Relaxed crystal structures

ZnAlPSe (R3m), relaxed in r2SCAN+rVV10:
{"group": "R3m", "cell": {"a": 3.912, "c": 19.283}, "sites": [["Zn", "3a", 0, 0, 0], ["Al", "3a", 0, 0, 0.4908], ["P", "3a", 0, 0, 0.1207], ["Se", "3a", 0, 0, 0.6172]]}

AgZn2O(BO3) (P21/c), relaxed in r2SCAN+rVV10:
{"group": "P2_1/c", "cell": {"a": 8.391, "b": 4.932, "c": 11.78, "beta": 116.84}, "sites": [["Ag", "2a", 0, 0, 0], ["Ag", "2b", 0.5, 0, 0], ["Zn", "4e", 0.865, 0.2395, 0.1764], ["Zn", "4e", 0.6343, 0.246, 0.3302], ["B", "4e", 0.2533, 0.2358, 0.2561], ["O", "4e", 0.2421, 0.5113, 0.2362], ["O", "4e", 0.3993, 0.0865, 0.2708], ["O", "4e", 0.1129, 0.105, 0.2623], ["O", "4e", 0.752, 0.1249, 0.0024]]}
